Relaxed structures: amorphous Zr53Hf27Y20 oxide

A learned potential made each cell by melting and quenching, and DFT then relaxed it at 0 K.

A cell of the glass, with its volume free (Hf9O63Y6Zr18), relaxed in r2SCAN+rVV10:
96
Lattice="10.6404 0 0 0 10.6404 0 0 0 10.6404" pbc="T T T"
O 1.002 3.423 0.436
Zr 10.552 0.224 0.452
O 6.102 5.309 0.453
O 9.351 6.697 0.474
Zr 2.503 4.782 0.619
O 8.682 4.215 0.689
O 8.651 9.988 0.694
Y 3.743 1.278 0.78
O 5.877 2.463 0.8
Hf 0.363 7.614 0.984
O 6.949 7.986 0.951
O 2.496 8.502 1.069
Hf 7.871 2.475 1.351
Zr 7.731 5.962 1.474
O 1.627 0.851 1.59
O 9.809 1.746 1.585
O 3.465 3.268 1.665
Y 4.722 7.911 1.757
O 3.573 5.917 1.941
O 0.091 9.446 1.985
Zr 5.201 4.266 2.336
Hf 0.844 2.652 2.433
O 4.022 10.424 2.377
Zr 8.02 9.333 2.531
Zr 2.129 9.593 2.744
O 7.359 4.062 2.791
O 1.305 4.592 2.818
O 6.034 6.256 2.765
O 7.393 0.885 2.927
O 0.912 7.277 2.934
O 8.611 7.39 3.195
O 6.158 9.102 3.321
O 4.996 2.34 3.663
O 3.386 8.087 3.667
Zr 2.432 6.009 3.825
Hf 5.295 0.358 3.901
O 2.052 2.02 3.974
O 10.008 2.387 4.118
O 4.269 4.837 4.107
O 9.115 9.835 4.17
Y 8.892 4.384 4.495
Zr 10.293 8.011 4.472
O 1.205 9.681 4.574
Y 6.233 7.208 4.692
Hf 8.344 1.056 4.821
Zr 3.5 3.118 4.947
O 10.247 5.923 5.137
O 3.844 0.002 5.293
O 1.734 7.264 5.384
O 6.611 0.248 5.477
Y 0.883 1.137 5.583
O 2.27 4.746 5.62
O 7.832 2.891 5.694
O 7.437 5.631 5.724
Zr 2.886 8.855 5.926
O 4.77 8.11 5.965
O 7.385 8.385 6.138
O 9.524 0.666 6.462
O 4.782 3.194 6.483
O 10.05 8.174 6.479
O 2.425 2.283 6.823
Zr 6.533 4.177 6.877
Zr 0.885 6.047 6.854
Zr 5.889 9.573 7.035
O 1.573 10.305 7.094
O 4.818 5.389 7.55
Zr 8.206 7.125 7.503
O 5.152 0.771 7.704
O 1.645 7.817 7.929
O 3.825 9.303 7.877
Zr 3.212 0.72 7.993
Hf 3.385 3.952 7.982
O 9.88 6.042 7.997
Hf 0.004 9.274 8.077
Zr 8.858 1.709 8.164
O 7.023 2.825 8.224
O 9.934 3.241 8.202
O 1.626 4.779 8.266
O 7.242 5.51 8.415
O 7.299 10.631 8.394
O 6.39 7.972 8.546
O 8.891 8.536 8.822
O 10.289 0.453 9.069
O 3.939 2.305 9.249
Hf 5.482 6.118 9.336
Hf 6.066 1.53 9.422
Zr 2.734 8.569 9.581
Y 10.215 4.735 9.758
O 3.868 4.844 9.783
O 2.684 10.627 9.829
O 0.596 8.946 10.042
Zr 7.274 9.27 9.972
O 8.046 1.667 10.171
O 4.361 7.583 10.171
O 1.328 6.265 10.543
O 5.645 10.474 10.509

A cell of the glass, with its volume free (Hf10O65Y6Zr18), relaxed in r2SCAN+rVV10:
99
Lattice="10.8601 0 0 0 10.8601 0 0 0 10.8601" pbc="T T T"
Y 8.015 1.666 0.13
O 5.948 2.553 0.051
O 8.301 4.291 0.089
Y 1.443 3.311 0.199
Zr 0.731 7.312 0.322
O 10.255 9.393 0.392
Zr 8.255 9.136 0.72
Hf 6.376 4.349 1.062
O 4.314 4.857 1.066
O 1.91 8.915 1.142
O 3.328 2 1.152
Zr 3.964 8.841 1.19
O 9.984 1.365 1.36
O 6.127 8.85 1.528
O 7.637 0.066 1.648
Zr 0.525 10.709 1.567
Hf 9.409 5.322 1.69
O 10.826 3.863 1.776
O 7.46 5.989 1.879
O 7.684 3.06 2.173
O 10.514 6.955 2.203
O 4.486 7.206 2.611
O 8.299 8.4 2.713
O 4.183 10.196 2.843
O 1.888 0.452 2.932
Hf 9.545 2.536 2.913
Hf 3.81 5.246 2.984
Zr 6.298 10.459 3.039
Zr 3.53 1.674 3.088
O 5.73 4.454 3.147
Hf 6.536 7.304 3.085
O 10.247 10.259 3.281
O 5.577 1.491 3.363
O 1.948 5.888 3.436
O 2.899 3.483 3.605
O 9.407 4.52 3.745
Zr 10.062 8.242 3.799
O 1.274 8.496 3.999
O 8.278 1.402 4.155
Zr 6.714 2.996 4.174
O 0.049 2.118 4.315
O 6.3 8.993 4.43
Hf 2.571 10.031 4.457
Y 0.822 4.17 4.605
O 7.182 6.563 4.844
Hf 10.08 0.424 5.109
O 4.166 5.878 5.06
Zr 2.349 7.061 5.063
O 3.521 0.805 5.153
O 10.002 6.87 5.343
O 3.597 8.634 5.481
O 9.495 9.356 5.612
O 1.128 10.791 5.72
O 5.248 3.175 5.76
O 7.677 3.71 5.806
O 1.795 5.431 6.107
Zr 8.644 5.491 6.129
Zr 6.188 7.893 6.289
O 2.372 3.056 6.398
Zr 3.696 4.513 6.542
O 10.376 4.232 6.555
O 9.164 1.243 6.741
O 1.314 7.832 6.743
Hf 2.572 1.154 6.939
Zr 10.302 8.186 7.135
O 7.234 6.464 7.382
O 7.048 9.366 7.388
Zr 6.457 3.226 7.456
O 4.903 7.972 7.78
O 0.762 1.602 7.88
O 9.632 6.445 7.945
Hf 9.943 2.837 7.956
Zr 8.142 0.039 8.082
O 5.047 4.429 8.114
O 4.057 1.418 8.241
O 8.225 4.099 8.244
O 3.032 5.938 8.19
Y 0.861 5.544 8.253
Y 2.831 8.272 8.301
O 9.874 9.74 8.337
O 2.149 10.329 8.277
O 6.837 1.546 8.396
Zr 0.464 0.095 9.158
O 0.837 7.775 9.233
O 0.169 3.795 9.324
O 9.478 1.32 9.358
Hf 8.14 5.851 9.503
Y 5.895 8.869 9.482
O 3.266 3.454 9.842
Zr 4.073 5.35 9.881
O 7.539 10.398 10.027
Zr 4.296 1.602 10.229
O 6.159 5.498 10.188
O 7.649 7.765 10.178
O 4.061 7.628 10.356
O 9.827 6.282 10.709
O 4.498 10.356 10.656
O 1.278 0.89 10.797
O 1.84 5.673 10.762

A cell of the glass, with its volume free (Hf9O66Y8Zr18), relaxed in r2SCAN+rVV10:
101
Lattice="10.873 0 0 0 10.873 0 0 0 10.873" pbc="T T T"
O 1.618 5.907 0.001
O 9.914 6.206 0.096
O 2.806 8.036 0.225
O 5.86 1.826 0.4
O 0.406 9.62 0.351
O 3.436 0.028 0.572
O 5.805 9.215 0.558
O 2.715 2.51 0.651
O 10.837 1.541 0.932
O 8.775 3.164 0.858
Zr 2.627 4.439 1.244
Hf 7.622 1.473 1.32
Y 0.713 7.577 1.303
Hf 8.562 5.141 1.385
Hf 3.964 9.102 1.409
O 8.339 10.475 1.634
Zr 7.434 8.672 1.688
Y 4.249 1.764 2.102
O 0.789 3.947 2.241
O 7.462 6.706 2.358
O 4.123 4.035 2.525
O 4.596 7.461 2.628
O 1.933 6.25 2.696
O 9.35 8.485 2.711
Zr 10.86 2.08 2.848
O 9.961 5.92 2.797
O 2.168 8.875 2.799
O 7.402 4.16 2.867
O 4.254 10.509 2.924
O 6.295 1.322 3.025
O 2.018 1.616 3.176
O 8.845 1.612 3.219
Y 5.64 5.475 3.482
O 0.06 0.088 3.754
O 6.984 9.494 3.764
Hf 0.601 5.179 4.001
Hf 3.075 7.436 3.971
Zr 9.106 10.244 3.985
Hf 8.817 6.996 4.137
Y 2.166 10.523 4.239
Zr 7.306 2.711 4.289
Zr 5.44 10.6 4.521
O 0.25 3.239 4.595
O 2.456 4.698 4.717
O 3.98 1.462 4.798
Zr 2.285 2.728 4.955
O 7.105 6.453 5.025
O 5.723 3.697 5.076
O 3.849 9.233 5.084
O 9.577 8.528 5.199
O 4.405 6.47 5.258
O 9.925 5.748 5.418
O 1.592 6.875 5.354
O 6.548 1.125 5.655
O 8.496 3.036 5.816
O 9.059 0.14 5.961
O 1.553 9.734 6.423
O 1.571 1.723 6.559
Zr 5.021 2.414 6.615
O 3.294 3.54 6.587
Hf 3.03 5.632 6.577
Y 0.132 7.924 6.736
Hf 6.246 6.663 6.806
Zr 9.43 4.274 7.01
O 4.425 0.451 7.148
O 5.432 8.509 7.078
Y 0.049 0.326 7.248
Zr 3.586 9.42 7.239
Zr 7.799 1.079 7.338
O 0.551 4.177 7.385
O 4.874 5.353 7.517
O 7.618 5.294 7.751
O 2.775 7.463 7.762
O 9.467 2.09 7.949
O 6.578 2.576 7.958
O 7.609 7.763 8.004
O 10.299 6.52 8.246
Zr 2.217 2.848 8.261
O 10.103 9.38 8.338
O 2.426 5.121 8.577
O 6.832 10.677 8.606
O 4.233 2.812 8.72
O 2.474 0.955 9.067
O 9.435 4.323 9.216
Zr 6.245 8.802 9.17
O 4.271 9.481 9.168
Zr 8.501 6.464 9.335
Y 5.767 4.398 9.362
Hf 0.475 5.187 9.373
O 0.021 0.68 9.457
Y 4.751 0.806 9.545
O 5.454 6.918 9.455
Zr 3.436 6.703 9.7
O 0.883 3.222 9.856
Zr 9.819 2.424 10.026
Zr 9.641 10.007 10.178
O 8.464 0.908 10.347
O 8.159 8.407 10.511
O 4.096 5.042 10.722
O 7.357 5.378 10.683
Zr 1.62 0.762 10.868

A cell of the glass, with its volume free (Hf9O65Y6Zr19), relaxed in r2SCAN+rVV10:
99
Lattice="10.9363 0 0 0 10.9363 0 0 0 10.9363" pbc="T T T"
O 2.725 10.892 0.003
Zr 1.277 7.044 0.056
O 7.829 3.341 0.502
Zr 9.171 1.642 0.621
Zr 6.788 9.489 0.564
Zr 9.252 4.901 0.698
O 2.786 5.795 0.667
O 8.347 10.781 0.782
O 0.198 0.999 0.865
Zr 4.437 1.066 0.852
O 5.451 5.339 0.868
O 5.622 7.836 0.938
O 2.702 2.544 1.142
O 10.544 3.385 1.103
O 10.76 6.199 1.137
O 5.375 2.854 1.278
Zr 1.265 10.253 1.374
O 8.238 6.186 1.86
O 1.384 8.157 2.017
O 5.978 0.252 2.12
Y 3.846 4.355 2.078
Y 9.838 7.783 2.427
O 7.64 8.792 2.416
Zr 6.34 6.553 2.465
O 3.538 9.817 2.535
O 8.369 1.675 2.664
O 10.251 9.986 2.676
Y 0.893 2.499 2.766
Zr 6.556 2.681 3.008
O 1.533 0.396 3.065
O 6.031 4.584 3.104
O 4.344 6.694 3.243
Hf 8.225 10.605 3.153
Hf 2.858 8.189 3.452
O 4.715 2.094 3.67
O 2.498 3.795 3.764
O 10.665 4.228 4.016
Y 4.704 10.756 4.161
O 10.551 1.65 4.312
O 9.724 7.177 4.45
O 6.665 6.896 4.5
Hf 0.253 10.64 4.53
O 6.846 10.856 4.707
O 7.569 3.317 4.763
O 2.498 6.606 4.819
O 1.467 9.021 4.805
Hf 1.259 5.069 4.943
O 9.251 10.078 4.93
O 4.191 8.654 5.128
Zr 9.492 3.068 5.301
O 3.146 0.886 5.438
Hf 3.758 2.827 5.37
Hf 4.748 6.708 5.433
O 4.742 4.63 5.665
Zr 8.316 6.976 5.75
O 5.647 2.275 6.183
O 2.088 3.837 6.213
O 0.571 0.354 6.445
O 8.655 4.977 6.4
O 8.815 1.463 6.46
Zr 6.633 4.131 6.464
O 0.513 6.08 6.544
Hf 7.887 10.536 6.455
Y 1.81 7.87 6.722
O 7.377 8.603 6.704
O 6.322 6.205 6.893
O 10.451 3.309 7.145
Zr 2.403 0.6 7.315
O 3.438 6.462 7.259
O 3.576 2.568 7.605
Hf 10.265 1.313 7.886
O 9.062 7.136 7.863
O 4.254 0.014 8.005
Zr 2.934 4.587 7.984
Zr 10.313 5.251 8.027
O 6.945 0.258 8.058
Hf 5.531 1.588 8.1
O 2.168 9.578 8.074
O 9.624 10.227 8.053
O 6.63 3.409 8.371
Zr 6.939 7.409 8.515
O 1.23 1.452 8.704
O 0.454 7.167 9.039
O 1.242 4.511 9.063
O 5.172 8.183 9.105
Zr 9.894 8.649 9.23
O 4.215 4.717 9.53
Zr 3.72 9.658 9.5
O 9.722 1.989 9.676
O 9.328 5.173 9.733
O 6.513 5.896 9.683
O 5.018 2.048 10.014
O 7.995 8.512 10.034
Zr 6.048 3.864 10.381
O 2.968 8.037 10.427
Y 1.17 2.651 10.46
Zr 4.54 6.615 10.506
O 5.281 10.483 10.628
O 0.05 8.971 10.922
